Relaxed structures from a DFT study of these cases:
- an O vacancy near the interface of amorphous Al2O3 on amorphous InGa3Zn2O8
- an O vacancy with added N near the interface of amorphous Al2O3 on amorphous InGa3Zn2O8

They can include metastable forms and reference structures, such as a clean host or a free molecule. Learned potentials proposed many of the starting structures, and made any amorphous part.

A periodic cell (Al52Ga30In10NO157Zn20, charge +4, net moment 1 μB), relaxed in r2SCAN:
270
Lattice="11 0 0 0 11 0 0 0 25.3497" pbc="T T T"
Ga 8.445 3.947 0.084
O 7.679 9.236 0.229
O 10.953 9.28 0.207
In 2.539 3.877 0.344
Zn 7.419 0.235 0.65
Zn 3.487 0.675 0.665
Ga 5.622 5.161 0.941
O 6.182 7.023 0.978
O 5.672 3.231 1.138
O 3.771 5.431 1.138
Ga 3.222 7.203 1.065
In 0.032 6.111 1.363
O 3.053 10.034 1.586
O 0.031 1.083 1.652
O 2.89 2.287 1.667
O 8.761 3.629 1.843
Ga 8.461 8.717 1.779
Zn 1.271 9.45 1.82
O 1.588 7.45 1.936
O 6.143 0.465 2.177
O 8.697 10.537 2.247
Zn 10.541 2.939 2.267
O 9.729 7.523 2.319
Ga 5.98 2.216 2.586
O 0.681 4.508 2.551
O 4.107 7.866 2.606
O 6.052 5.366 2.857
Ga 5.816 7.258 2.913
Ga 10.156 0.281 3.126
O 7.284 8.363 3.23
Zn 7.893 4.516 3.323
Ga 3.731 9.846 3.291
Ga 2.764 2.022 3.454
O 0.189 9.703 3.499
O 4.576 2.574 3.84
In 7.028 10.441 3.775
O 7.252 2.667 3.857
Zn 4.651 4.623 3.922
Zn 2.5 7.206 3.911
O 2.658 0.301 3.969
Ga 10.417 7.986 3.98
O 10.12 1.93 4.117
Ga 1.267 4.809 4.276
O 5.181 9.945 4.397
O 0.605 6.704 4.504
O 3.061 5.444 4.57
O 1.85 2.985 4.7
O 8.322 5.634 4.771
O 2.886 8.831 4.851
O 8.741 10.916 4.905
Ga 8.349 1.768 5.042
Zn 1.497 10.245 5.014
O 5.533 7.353 5.061
Zn 7.58 7.405 5.129
O 9.391 8.128 5.484
Ga 5.371 2.463 5.552
O 5.784 4.25 5.675
O 6.593 1.114 5.841
Zn 10.812 2.721 5.864
Ga 4.506 8.843 5.864
O 0.533 4.548 6.028
Zn 4.789 5.988 6.253
O 8.824 2.826 6.493
Zn 10.78 6.286 6.474
In 7.713 4.784 6.575
O 0.49 10.176 6.598
In 9.217 9.812 6.729
O 4.009 2.359 6.796
In 2.423 3.769 6.763
O 4.457 10.434 6.935
O 7.14 9.257 7.08
Ga 6.232 10.842 7.181
O 0.966 2.282 7.506
O 1.305 7.006 7.479
O 9.294 5.794 7.554
O 6.293 6.151 7.554
O 3.712 5.141 7.668
O 4.191 8.056 7.7
Zn 1.565 0.447 7.775
Ga 0.837 8.686 7.795
O 9.075 0.324 8.168
O 10.106 8.798 8.444
Ga 4.53 1.908 8.499
In 8.111 2.162 8.509
O 6.212 1.127 8.569
O 7.162 4.041 8.664
Zn 2.92 6.729 8.661
Ga 3.877 9.807 8.661
Ga 5.416 4.892 8.812
In 6.216 7.878 8.752
O 2.001 9.671 8.761
O 3.263 0.728 8.984
Ga 0.398 2.7 9.281
Zn 8.914 5.132 9.341
O 9.665 3.244 9.528
O 4.604 3.341 9.638
O 5.514 9.688 9.591
O 1.697 3.949 9.724
O 0.287 0.911 9.905
O 4.898 6.333 9.902
O 7.828 7.232 9.907
Ga 9.533 7.899 9.923
Ga 9.658 10.954 9.908
Zn 1.987 0.132 10.424
Zn 6.346 0.192 10.529
O 10.124 6.256 10.459
O 2.145 6.991 10.537
O 8.218 1.018 10.576
Ga 3.16 3.372 10.792
O 9.815 9.453 11.008
In 0.87 5.43 11.141
O 3.058 9.8 11.238
O 2.534 1.818 11.549
In 9.189 2.572 11.698
Zn 7.905 6.313 11.745
Ga 4.507 6.384 11.717
O 0.051 3.55 11.927
Ga 2.239 8.314 11.86
O 5.384 1.014 11.995
O 3.556 4.721 11.996
O 8.23 4.44 12.104
O 6.136 6.916 12.38
Zn 3.77 0.135 12.488
O 10.361 1.107 12.848
Ga 1.152 1.578 12.813
O 3.537 7.474 12.92
Ga 9.909 9.074 12.865
O 8.556 7.808 12.971
O 0.702 8.339 12.983
O 0.721 5.653 13.264
Ga 6.223 1.852 13.368
O 2.062 0.073 13.453
Ga 6.797 8.239 13.539
O 8.07 2.127 13.619
O 6.003 3.664 13.627
Al 0.104 4.077 13.647
Zn 4.13 4.148 13.73
Al 7.84 4.082 13.806
O 6.611 10.033 13.751
O 1.322 2.882 14.071
Al 0.789 7.066 14.266
O 9.752 10.019 14.43
Ga 9.505 0.935 14.592
O 9.601 4.069 14.573
Al 3.807 7.495 14.737
O 7.532 5.588 14.778
O 4.26 5.706 14.989
O 5.562 1.349 15.077
O 5.804 7.613 15.079
O 3.456 9.285 15.061
Al 2.103 10.481 15.09
O 2.173 6.806 15.277
O 10.414 7.276 15.31
Al 6.539 10.841 15.29
O 3.345 3.44 15.491
Al 5.921 5.793 15.616
Al 8.854 6.474 15.66
Al 1.52 2.526 15.831
O 8.128 0.378 15.896
O 10.607 1.922 15.903
Al 2.646 5.143 15.893
Al 10.016 8.985 15.941
O 2.361 0.967 16.01
O 8.322 8.18 16.029
O 0.774 9.661 15.963
Al 4.863 2.695 16.116
O 0.929 4.293 16.165
Al 9.908 3.583 16.376
O 5.888 4.123 16.456
O 5.838 9.807 16.516
Al 6.676 8.207 16.719
Al 4.171 9.342 16.697
O 8.206 2.888 16.933
O 9.078 5.2 16.928
O 4.191 7.66 17.106
O 6.76 6.367 17.185
Al 7.407 4.428 17.328
Al 8.111 1.227 17.451
O 4.446 1.945 17.622
O 3.038 10.206 17.614
O 2.759 5.314 17.662
Al 1.279 9.647 17.67
O 1.677 2.542 17.826
Al 2.824 1.033 17.871
O 10.249 9.09 17.959
Al 1.255 4.345 18.153
Al 2.955 7.007 18.155
O 1.488 7.991 18.171
O 6.691 0.636 18.332
O 10.412 3.466 18.251
O 7.046 8.555 18.448
O 1.044 0.205 18.524
O 9.503 0.805 18.469
Al 0.06 1.8 18.545
O 0.196 5.742 18.488
Al 9.562 5.065 18.942
Al 7.361 6.833 18.909
Al 10.857 7.444 18.863
O 7.618 4.766 19.079
O 9.111 6.87 19.145
Al 5.267 1.57 19.165
Al 9.578 10.202 19.246
Al 6.568 10.082 19.325
O 3.521 0.952 19.64
O 4.988 9.292 19.762
O 3.244 6.899 19.897
O 6.002 6.418 20.044
O 6.073 2.86 20.161
O 1.786 4.358 20.166
O 0.58 1.823 20.295
O 8.126 10.119 20.254
Al 1.208 0.084 20.365
Al 6.238 4.651 20.461
O 0.533 7.234 20.538
O 2.399 9.711 20.49
O 10.742 10.024 20.53
O 5.771 0.413 20.587
O 9.849 4.746 20.744
Al 4.024 10.534 20.655
Al 3.062 5.427 20.821
Al 5.288 7.883 20.796
Al 2.183 8.018 21.134
Al 1.343 3.013 21.298
O 4.491 4.582 21.395
Al 6.645 1.647 21.528
Al 0.309 5.636 21.46
O 8.341 2.149 21.832
O 6.638 8.419 21.79
Al 8.833 3.876 21.892
O 3.903 8.073 21.929
Al 7.826 9.637 21.944
O 7.297 4.826 21.957
O 2.107 6.142 22.149
O 1.103 0.174 22.219
O 2.745 2.364 22.219
Al 0.034 9.749 22.273
O 0.547 4.032 22.478
O 3.991 10.898 22.523
Al 4.213 3.292 22.608
O 1.195 8.487 22.727
O 9.398 9.098 22.713
O 7.103 0.062 22.849
O 5.725 2.409 22.844
Al 2.502 0.75 23.046
O 10.639 6.328 23.04
Al 6.842 5.731 23.407
Al 8.734 1.7 23.577
O 9.262 3.569 23.641
Al 9.52 7.553 23.598
Al 4.299 7.931 23.588
Al 5.44 10.79 23.592
Al 1.492 6.933 23.669
O 5.446 6.651 23.822
O 7.92 7.037 23.97
Al 10.915 4.468 24.135
O 10.08 0.823 24.171
O 4.126 3.534 24.346
O 5.358 9.16 24.286
O 2.911 7.653 24.632
O 1.993 0.779 24.708
Al 5.752 2.593 24.749
O 6.785 4.568 24.777
O 5.136 0.878 24.947
O 7.592 1.981 24.95
O 1.293 5.57 24.87
Al 6.602 7.973 24.876
N 10.674 8.182 25.071
Al 0.374 1.336 25.239
O 0.564 3.117 25.201
O 9.746 5.317 25.324

A periodic cell (Al52Ga30In10NO157Zn20, charge +2, net moment 1 μB), relaxed in r2SCAN:
270
Lattice="11 0 0 0 11 0 0 0 25.3497" pbc="T T T"
Ga 8.462 3.811 0.034
O 7.664 9.203 0.214
In 2.519 3.841 0.335
O 10.734 9.099 0.42
Zn 7.335 0.172 0.627
Zn 3.519 0.628 0.672
Ga 5.628 5.085 0.912
O 6.132 6.957 0.891
O 5.729 3.166 1.125
Ga 3.262 7.149 1.081
O 3.787 5.366 1.152
In 0.047 6.117 1.284
O 10.975 1.054 1.518
Zn 1.258 9.341 1.643
O 3.04 10.007 1.596
O 2.912 2.251 1.651
Ga 8.659 8.735 1.662
O 8.714 3.492 1.814
O 1.649 7.368 1.986
O 6.134 0.428 2.179
Zn 10.535 2.91 2.204
O 8.714 10.527 2.229
O 9.72 7.413 2.346
O 0.658 4.483 2.509
Ga 6.01 2.18 2.599
O 4.166 7.851 2.592
O 6.093 5.34 2.813
Ga 5.881 7.238 2.798
Ga 10.213 0.248 3.044
O 7.343 8.324 3.111
Zn 7.933 4.467 3.284
Ga 3.745 9.813 3.286
Ga 2.804 1.995 3.444
O 0.206 9.668 3.457
In 7.073 10.348 3.72
O 4.602 2.579 3.834
O 7.25 2.639 3.889
Zn 4.681 4.648 3.903
Zn 2.507 7.179 3.911
O 2.699 0.281 3.981
Ga 10.435 7.944 3.972
O 10.145 1.861 4.066
Ga 1.252 4.796 4.236
O 5.213 9.948 4.39
O 3.063 5.404 4.549
O 0.622 6.685 4.533
O 1.851 2.954 4.652
O 8.36 5.586 4.722
O 2.921 8.804 4.841
O 8.7 10.886 4.926
Ga 8.374 1.729 5.039
Zn 7.609 7.351 5.011
Zn 1.494 10.197 4.957
O 5.581 7.353 5.064
O 9.349 8.154 5.422
Ga 5.426 2.5 5.541
O 5.817 4.288 5.653
Zn 10.848 2.7 5.819
Ga 4.548 8.835 5.848
O 6.631 1.173 5.929
O 0.575 4.516 6.003
Zn 4.829 5.999 6.262
O 8.881 2.811 6.463
Zn 10.815 6.225 6.549
In 7.76 4.823 6.576
O 0.514 10.149 6.57
In 2.459 3.773 6.689
In 9.208 9.784 6.724
O 4.049 2.374 6.781
O 4.463 10.435 6.92
O 7.137 9.279 7.144
Ga 6.232 10.86 7.187
O 1.003 2.264 7.488
O 1.347 6.994 7.507
O 9.275 5.826 7.559
O 6.293 6.142 7.595
Zn 1.601 0.432 7.717
O 3.726 5.127 7.657
O 4.205 8.058 7.692
Ga 0.858 8.674 7.777
O 9.096 0.315 8.165
O 10.128 8.793 8.429
Ga 4.535 1.922 8.493
In 8.117 2.148 8.461
O 6.205 1.115 8.611
O 7.158 4.005 8.644
Ga 3.884 9.803 8.639
Zn 2.953 6.712 8.673
In 6.223 7.892 8.744
Ga 5.423 4.889 8.809
O 2.01 9.675 8.751
O 3.263 0.738 8.966
Ga 0.413 2.683 9.245
Zn 8.978 5.101 9.284
O 9.676 3.216 9.515
O 5.474 9.677 9.626
O 4.599 3.342 9.651
O 1.683 3.945 9.745
O 0.285 0.919 9.926
O 4.868 6.326 9.908
Ga 9.521 7.9 9.892
Ga 9.662 10.959 9.912
O 7.795 7.342 9.972
Zn 1.985 0.13 10.397
Zn 6.33 0.194 10.529
O 10.088 6.257 10.474
O 8.216 1.008 10.582
O 2.129 6.99 10.56
Ga 3.152 3.374 10.799
O 9.842 9.45 11
In 0.845 5.43 11.142
O 3.022 9.813 11.268
O 2.533 1.815 11.563
In 9.182 2.578 11.683
Zn 7.909 6.322 11.722
Ga 4.499 6.39 11.723
O 0.031 3.562 11.941
Ga 2.227 8.314 11.878
O 5.372 1.012 12.011
O 3.55 4.723 12.008
O 8.22 4.443 12.106
O 6.131 6.899 12.396
Zn 3.743 0.149 12.503
Ga 1.144 1.575 12.82
O 10.352 1.117 12.85
O 3.541 7.49 12.934
Ga 9.901 9.079 12.856
O 8.552 7.814 12.984
O 0.691 8.344 13.002
O 0.703 5.659 13.271
Ga 6.218 1.861 13.371
O 2.045 0.081 13.494
Ga 6.79 8.238 13.533
O 8.063 2.13 13.62
O 6 3.673 13.639
Al 0.096 4.08 13.659
Zn 4.127 4.165 13.74
Al 7.839 4.096 13.809
O 6.613 10.034 13.761
O 1.317 2.885 14.072
Al 0.773 7.066 14.275
O 9.754 10.029 14.425
Ga 9.497 0.949 14.593
O 9.59 4.068 14.579
O 7.531 5.607 14.779
Al 3.802 7.514 14.758
O 4.26 5.724 15.002
O 5.56 1.359 15.081
O 5.81 7.627 15.085
O 3.434 9.299 15.09
Al 2.077 10.492 15.137
O 2.166 6.818 15.271
O 10.4 7.29 15.322
Al 6.534 10.849 15.296
O 3.344 3.455 15.491
Al 5.923 5.804 15.623
Al 8.837 6.494 15.69
Al 1.508 2.548 15.84
O 8.127 0.378 15.907
O 10.596 1.935 15.902
Al 2.638 5.162 15.901
Al 10.011 9.003 15.934
O 2.336 0.99 16.032
O 0.74 9.683 16.024
Al 4.859 2.708 16.118
O 8.327 8.209 16.07
O 0.931 4.311 16.156
Al 9.894 3.591 16.389
O 5.887 4.134 16.462
O 5.818 9.824 16.517
Al 6.654 8.221 16.729
Al 4.151 9.364 16.73
O 8.191 2.886 16.936
O 9.063 5.202 16.925
O 4.205 7.674 17.101
O 6.766 6.377 17.188
Al 7.405 4.431 17.344
Al 8.106 1.226 17.468
O 4.427 1.953 17.614
O 3 10.229 17.623
O 2.765 5.339 17.661
Al 1.246 9.649 17.75
O 1.668 2.574 17.839
Al 2.795 1.054 17.893
O 10.306 9.116 18.096
O 10.395 3.48 18.248
Al 1.264 4.39 18.175
Al 3.005 7.015 18.2
O 1.533 7.983 18.201
O 6.673 0.647 18.334
O 9.492 0.827 18.498
O 0.192 5.754 18.492
O 7.009 8.563 18.45
O 1.022 0.234 18.583
Al 0.05 1.834 18.574
Al 7.37 6.863 18.925
Al 10.892 7.44 18.913
Al 9.576 5.085 18.954
O 7.622 4.759 19.088
O 9.112 6.88 19.148
Al 5.243 1.577 19.156
Al 6.531 10.08 19.34
Al 9.593 10.251 19.346
O 3.519 0.979 19.642
O 4.905 9.335 19.685
O 3.463 6.907 19.903
O 6.051 6.447 20.073
O 6.007 2.898 20.151
O 1.857 4.442 20.19
O 8.09 10.103 20.245
O 0.591 1.92 20.304
Al 1.154 0.155 20.446
Al 6.242 4.688 20.466
O 2.324 9.77 20.517
O 5.768 0.423 20.585
O 0.512 7.327 20.588
Al 3.98 10.542 20.649
Al 5.103 7.872 20.706
O 10.637 10.248 20.739
O 9.864 4.763 20.756
Al 3.056 5.553 20.927
Al 1.399 3.09 21.294
Al 1.984 8.189 21.351
Al 6.616 1.699 21.474
O 4.502 4.679 21.471
Al 0.287 5.734 21.508
O 8.331 2.117 21.738
O 6.454 8.534 21.72
Al 8.857 3.839 21.874
Al 7.772 9.603 21.921
O 7.317 4.788 21.951
O 3.793 8.195 21.951
O 1.18 0.336 22.244
O 2.805 2.442 22.219
O 2.051 6.326 22.213
O 0.597 4.101 22.465
O 4.035 10.943 22.505
Al 4.256 3.357 22.632
Al 10.876 10.103 22.574
O 5.755 2.432 22.839
O 9.289 9.131 22.754
O 7.165 0.08 22.874
O 1.049 8.698 22.875
Al 2.594 0.832 23.047
O 10.585 6.345 23.065
Al 6.835 5.696 23.391
Al 8.688 1.515 23.455
O 9.304 3.428 23.588
Al 4.261 7.9 23.574
Al 5.471 10.746 23.559
O 5.412 6.608 23.738
Al 9.504 7.612 23.651
Al 1.315 7.092 23.85
O 10.161 0.587 23.889
O 7.888 7.02 23.933
Al 10.928 4.424 24.11
O 5.348 9.128 24.271
O 4.152 3.496 24.379
O 2.045 0.729 24.698
Al 5.786 2.559 24.733
O 6.795 4.496 24.738
O 2.905 7.658 24.679
Al 6.595 7.947 24.842
O 5.189 0.833 24.931
O 7.666 1.892 24.911
O 1.305 5.501 24.869
N 10.766 7.961 25.042
Al 0.389 1.242 25.125
O 0.575 3.011 25.089
O 9.747 5.17 25.32

A periodic cell (Al52Ga30In10NO157Zn20, charge +3), relaxed in r2SCAN:
270
Lattice="11 0 0 0 11 0 0 0 25.3497" pbc="T T T"
Ga 8.482 3.857 0.038
O 10.892 9.113 0.244
O 7.684 9.204 0.216
In 2.531 3.83 0.353
Zn 7.358 0.175 0.66
Zn 3.521 0.631 0.674
Ga 5.651 5.108 0.932
O 6.185 6.978 0.944
O 5.74 3.18 1.136
O 3.802 5.37 1.139
Ga 3.262 7.141 1.066
In 0.058 6.021 1.374
O 10.952 1.008 1.507
O 3.073 9.992 1.579
O 2.911 2.242 1.665
Ga 8.49 8.681 1.75
Zn 1.296 9.348 1.707
O 8.778 3.57 1.81
O 1.619 7.366 1.921
O 6.127 0.415 2.196
Zn 10.548 2.864 2.22
O 8.689 10.493 2.248
O 9.764 7.483 2.262
O 0.721 4.41 2.527
Ga 6.008 2.173 2.598
O 4.131 7.824 2.6
O 6.082 5.327 2.837
Ga 5.838 7.215 2.892
Ga 10.186 0.221 3.06
O 7.303 8.318 3.191
Zn 7.929 4.471 3.297
Ga 3.745 9.8 3.285
O 0.22 9.654 3.435
Ga 2.804 1.983 3.458
O 4.608 2.548 3.844
O 7.291 2.627 3.845
In 7.051 10.383 3.782
Zn 4.684 4.603 3.921
Zn 2.506 7.162 3.907
Ga 10.436 7.934 3.949
O 2.685 0.26 3.96
O 10.165 1.856 4.059
Ga 1.282 4.762 4.264
O 0.617 6.646 4.45
O 5.197 9.903 4.394
O 3.078 5.396 4.551
O 1.871 2.93 4.69
O 8.35 5.596 4.733
O 2.901 8.79 4.839
O 8.745 10.885 4.912
Ga 8.385 1.729 5.026
Zn 1.495 10.197 4.97
O 5.56 7.318 5.051
Zn 7.606 7.356 5.094
O 9.378 8.143 5.414
Ga 5.405 2.456 5.562
O 5.824 4.238 5.661
Zn 10.847 2.688 5.835
O 6.616 1.104 5.851
Ga 4.521 8.81 5.858
O 0.576 4.508 6.013
Zn 4.814 5.959 6.255
O 8.872 2.79 6.464
In 7.755 4.798 6.58
Zn 10.805 6.209 6.565
O 0.511 10.147 6.571
In 2.445 3.745 6.743
In 9.225 9.777 6.722
O 4.039 2.346 6.799
O 4.46 10.418 6.918
O 7.144 9.247 7.088
Ga 6.234 10.83 7.175
O 0.989 2.251 7.504
O 1.36 6.988 7.459
O 9.263 5.81 7.56
O 6.285 6.127 7.576
Zn 1.585 0.42 7.745
O 3.723 5.109 7.665
O 4.203 8.044 7.691
Ga 0.863 8.66 7.77
O 9.087 0.294 8.172
O 10.132 8.762 8.411
Ga 4.542 1.901 8.51
In 8.123 2.138 8.477
O 6.217 1.105 8.574
O 7.157 3.996 8.647
Ga 3.883 9.797 8.644
Zn 2.948 6.702 8.666
In 6.221 7.87 8.739
O 2.009 9.661 8.749
Ga 5.426 4.875 8.812
O 3.271 0.719 8.98
Ga 0.409 2.678 9.268
Zn 8.965 5.102 9.296
O 9.672 3.212 9.52
O 5.497 9.674 9.598
O 4.605 3.328 9.656
O 1.69 3.94 9.733
O 0.288 0.906 9.922
O 4.877 6.317 9.903
Ga 9.523 7.89 9.885
Ga 9.657 10.956 9.92
O 7.799 7.318 9.957
Zn 1.988 0.128 10.412
Zn 6.335 0.181 10.531
O 10.096 6.252 10.467
O 2.13 6.989 10.542
O 8.211 1.009 10.581
Ga 3.155 3.369 10.8
O 9.835 9.441 10.99
In 0.852 5.429 11.138
O 3.036 9.806 11.26
O 2.528 1.814 11.562
In 9.174 2.581 11.687
Zn 7.902 6.324 11.725
Ga 4.499 6.388 11.719
O 0.03 3.563 11.93
Ga 2.225 8.312 11.865
O 5.371 1.008 12.003
O 3.544 4.724 12.003
O 8.213 4.446 12.102
O 6.126 6.907 12.392
Zn 3.747 0.14 12.508
O 10.348 1.121 12.845
Ga 1.141 1.575 12.823
Ga 9.898 9.074 12.847
O 3.534 7.487 12.924
O 8.544 7.816 12.98
O 0.689 8.343 12.989
O 0.705 5.659 13.265
Ga 6.21 1.862 13.367
O 2.043 0.079 13.489
Ga 6.783 8.244 13.532
O 8.056 2.133 13.618
O 5.992 3.674 13.633
Al 0.088 4.083 13.648
Zn 4.119 4.165 13.738
Al 7.827 4.1 13.805
O 6.601 10.039 13.761
O 1.31 2.891 14.069
Al 0.772 7.068 14.267
O 9.744 10.032 14.411
Ga 9.488 0.952 14.586
O 9.583 4.078 14.572
Al 3.795 7.519 14.744
O 7.52 5.61 14.777
O 4.253 5.729 14.997
O 5.552 1.365 15.081
O 5.8 7.632 15.085
O 3.426 9.299 15.089
Al 2.069 10.493 15.134
O 2.161 6.825 15.27
O 10.394 7.294 15.306
Al 6.525 10.854 15.297
O 3.336 3.461 15.491
Al 5.914 5.81 15.622
Al 8.833 6.496 15.678
Al 1.501 2.554 15.834
O 8.121 0.381 15.906
O 10.585 1.944 15.895
Al 2.643 5.172 15.899
Al 10.001 9.005 15.914
O 2.325 0.993 16.029
O 0.726 9.687 16.02
Al 4.85 2.712 16.12
O 8.321 8.211 16.067
O 0.928 4.322 16.155
Al 9.871 3.593 16.378
O 5.874 4.141 16.464
O 5.809 9.83 16.521
Al 6.646 8.226 16.724
Al 4.142 9.364 16.73
O 8.178 2.896 16.931
O 9.055 5.211 16.924
O 4.202 7.678 17.119
O 6.758 6.383 17.19
Al 7.394 4.444 17.341
Al 8.098 1.237 17.461
O 4.414 1.96 17.617
O 2.989 10.232 17.622
O 2.751 5.346 17.667
Al 1.231 9.655 17.744
O 1.659 2.584 17.836
Al 2.785 1.057 17.887
Al 1.225 4.402 18.118
O 10.301 9.124 18.111
O 10.389 3.492 18.236
Al 2.991 7.023 18.202
O 1.522 7.994 18.211
O 6.663 0.665 18.332
O 7.003 8.572 18.447
O 9.486 0.845 18.495
O 0.179 5.767 18.5
O 1.019 0.242 18.581
Al 0.047 1.846 18.573
Al 7.363 6.873 18.921
Al 10.88 7.453 18.924
Al 9.565 5.091 18.955
O 7.616 4.768 19.089
Al 5.231 1.59 19.158
O 9.103 6.886 19.169
Al 6.524 10.095 19.317
Al 9.587 10.27 19.34
O 3.504 0.981 19.649
O 4.904 9.351 19.692
O 3.429 6.936 19.922
O 6.038 6.459 20.07
O 6.001 2.913 20.154
O 1.816 4.491 20.249
O 8.078 10.123 20.233
O 0.598 1.933 20.301
Al 1.167 0.17 20.437
Al 6.25 4.702 20.465
O 2.322 9.77 20.543
O 5.764 0.441 20.593
O 0.518 7.325 20.602
Al 5.105 7.889 20.706
O 10.634 10.283 20.731
Al 3.984 10.555 20.662
O 9.871 4.748 20.755
Al 3.073 5.556 20.932
Al 1.404 3.087 21.308
Al 2.006 8.165 21.321
Al 6.613 1.726 21.468
O 4.512 4.691 21.482
Al 0.323 5.688 21.47
O 6.446 8.541 21.734
O 8.33 2.131 21.759
Al 8.864 3.848 21.888
Al 7.747 9.632 21.903
O 7.327 4.805 21.953
O 3.798 8.205 21.962
O 1.191 0.347 22.242
O 2.82 2.447 22.221
O 2.079 6.334 22.226
O 0.604 4.083 22.492
O 4.04 10.948 22.521
Al 4.266 3.366 22.641
Al 10.846 10.166 22.551
O 9.275 9.162 22.702
O 7.174 0.097 22.889
O 5.767 2.447 22.851
O 0.988 8.708 22.925
O 10.617 6.324 23.041
Al 2.601 0.843 23.054
Al 6.864 5.711 23.398
Al 8.653 1.499 23.466
Al 9.526 7.619 23.513
O 9.299 3.466 23.616
Al 4.3 7.926 23.575
Al 5.478 10.765 23.578
O 5.456 6.64 23.775
Al 1.394 7.021 23.829
O 10.156 0.591 23.876
O 7.933 7.039 23.923
Al 10.926 4.448 24.116
O 5.371 9.147 24.289
O 4.155 3.502 24.387
O 2.036 0.752 24.702
Al 5.793 2.569 24.749
O 2.935 7.649 24.659
O 6.813 4.521 24.753
N 10.922 8.135 24.82
O 5.184 0.851 24.943
O 7.67 1.896 24.937
O 1.31 5.508 24.897
Al 6.613 7.945 24.852
Al 0.379 1.262 25.127
O 0.55 3.034 25.127
O 9.76 5.262 25.316
